Relaxed surfaces of RuPt (P4/nmm)

Miller indices refer to the conventional cell with roughly a = 2.7 Å, c = 7.8 Å. A slab's termination, or an adsorbate's site, needn't be the most stable one. Unless it was free, the lattice is the bulk crystal's, which may come from another functional.

A (001) slab (4 Pt and 4 Ru atoms), relaxed in r2SCAN:
8
Lattice="2.7124 0 0 0 2.7124 0 0 0 27.9581" pbc="T T F"
Pt 2.034 2.034 7.257
Ru 0.678 0.678 9.19
Ru 2.034 2.034 10.934
Pt 0.678 0.678 12.929
Pt 2.034 2.034 15.029
Ru 0.678 0.678 17.024
Ru 2.034 2.034 18.768
Pt 0.678 0.678 20.701

A (102) slab (14 Pt and 14 Ru atoms), relaxed in r2SCAN:
28
Lattice="2.7124 0 0 0 9.5196 0 0 0 27.9127" pbc="T T F"
Pt 2.034 2.801 7.239
Pt 0.678 5.275 7.27
Ru 0.678 0.347 7.36
Ru 2.034 7.638 7.391
Ru 0.678 8.303 9.415
Pt 2.034 1.208 9.475
Pt 0.678 3.702 9.552
Ru 2.034 6.093 9.563
Ru 0.678 6.738 11.658
Pt 2.034 9.142 11.683
Pt 0.678 2.134 11.779
Ru 2.034 4.544 11.775
Ru 0.678 5.209 13.9
Pt 2.034 7.617 13.906
Pt 0.678 0.602 14.007
Ru 2.034 3.01 14.013
Ru 0.678 3.675 16.137
Pt 2.034 6.085 16.133
Pt 0.678 8.597 16.23
Ru 2.034 1.481 16.254
Ru 0.678 2.126 18.35
Pt 2.034 4.517 18.36
Pt 0.678 7.011 18.438
Ru 2.034 9.435 18.497
Ru 0.678 0.581 20.522
Pt 2.034 2.944 20.643
Ru 2.034 7.872 20.552
Pt 0.678 5.418 20.673

A (001) slab (2 Pt and 2 Ru atoms), relaxed in RPBE:
4
Lattice="2.7466 0 0 0 2.7466 0 0 0 20.1989" pbc="T T F"
Pt 2.06 2.06 7.257
Ru 0.687 0.687 9.216
Ru 2.06 2.06 10.983
Pt 0.687 0.687 12.942

A (001) slab with H added as an adsorbate (1 H, 8 Pt and 8 Ru atoms), relaxed in RPBE with the first 8 atoms held:
17
Lattice="5.4932 0 0 0 5.4932 0 0 0 20.1989" pbc="T T F"
Pt 2.06 2.06 6.007
Pt 4.807 2.06 6.007
Pt 2.06 4.807 6.007
Pt 4.807 4.807 6.007
Ru 0.687 0.687 7.966
Ru 3.433 0.687 7.966
Ru 0.687 3.433 7.966
Ru 3.433 3.433 7.966
Ru 2.064 2.06 9.725
Ru 4.803 2.06 9.725
Ru 2.082 4.807 9.721
Ru 4.784 4.807 9.721
Pt 0.687 0.658 11.725
Pt 3.433 0.682 11.681
Pt 3.433 3.438 11.681
Pt 0.687 3.461 11.725
H 0.687 2.06 12.769

A (001) slab with H added as an adsorbate (1 H, 8 Pt and 8 Ru atoms), relaxed in RPBE with the first 8 atoms held:
17
Lattice="5.4932 0 0 0 5.4932 0 0 0 20.1989" pbc="T T F"
Pt 2.06 2.06 6.007
Pt 4.807 2.06 6.007
Pt 2.06 4.807 6.007
Pt 4.807 4.807 6.007
Ru 0.687 0.687 7.966
Ru 3.433 0.687 7.966
Ru 0.687 3.433 7.966
Ru 3.433 3.433 7.966
Ru 2.064 2.064 9.716
Ru 4.805 2.066 9.719
Ru 2.066 4.805 9.719
Ru 4.799 4.799 9.732
Pt 0.669 0.669 11.722
Pt 3.438 0.695 11.704
Pt 0.695 3.438 11.704
Pt 3.453 3.453 11.684
H 1.834 1.834 12.332

A (001) slab with H added as an adsorbate (1 H, 8 Pt and 8 Ru atoms), relaxed in RPBE with the first 8 atoms held:
17
Lattice="5.4932 0 0 0 5.4932 0 0 0 20.1989" pbc="T T F"
Pt 2.06 2.06 6.007
Pt 4.807 2.06 6.007
Pt 2.06 4.807 6.007
Pt 4.807 4.807 6.007
Ru 0.687 0.687 7.966
Ru 3.433 0.687 7.966
Ru 0.687 3.433 7.966
Ru 3.433 3.433 7.966
Ru 2.073 2.073 9.731
Ru 4.793 2.073 9.731
Ru 2.073 4.793 9.731
Ru 4.793 4.793 9.731
Pt 0.687 0.687 11.727
Pt 3.433 0.687 11.684
Pt 0.687 3.433 11.684
Pt 3.433 3.433 11.704
H 0.687 0.687 13.304

A (001) slab with CO added as an adsorbate (1 C, 1 O, 8 Pt and 8 Ru atoms), relaxed in RPBE with the first 8 atoms held:
18
Lattice="5.4932 0 0 0 5.4932 0 0 0 20.1989" pbc="T T F"
Pt 2.06 2.06 6.007
Pt 4.807 2.06 6.007
Pt 2.06 4.807 6.007
Pt 4.807 4.807 6.007
Ru 0.687 0.687 7.966
Ru 3.433 0.687 7.966
Ru 0.687 3.433 7.966
Ru 3.433 3.433 7.966
Ru 2.066 2.066 9.73
Ru 4.8 2.067 9.73
Ru 2.066 4.801 9.73
Ru 4.8 4.8 9.73
Pt 3.433 0.686 11.668
Pt 0.687 3.434 11.668
Pt 3.433 3.433 11.695
Pt 0.687 0.687 11.874
C 0.687 0.69 13.748
O 0.687 0.694 14.905

A (001) slab with CO added as an adsorbate (1 C, 1 O, 8 Pt and 8 Ru atoms), relaxed in RPBE with the first 8 atoms held:
18
Lattice="5.4932 0 0 0 5.4932 0 0 0 20.1989" pbc="T T F"
Pt 2.06 2.06 6.007
Pt 4.807 2.06 6.007
Pt 2.06 4.807 6.007
Pt 4.807 4.807 6.007
Ru 0.687 0.687 7.966
Ru 3.433 0.687 7.966
Ru 0.687 3.433 7.966
Ru 3.433 3.433 7.966
Ru 2.06 2.074 9.716
Ru 4.807 2.079 9.719
Ru 2.06 4.792 9.716
Ru 4.807 4.787 9.72
Pt 0.678 3.433 11.676
Pt 3.442 3.433 11.675
Pt 0.665 0.686 11.787
Pt 3.455 0.686 11.789
C 2.058 0.678 13.267
O 2.061 0.671 14.444
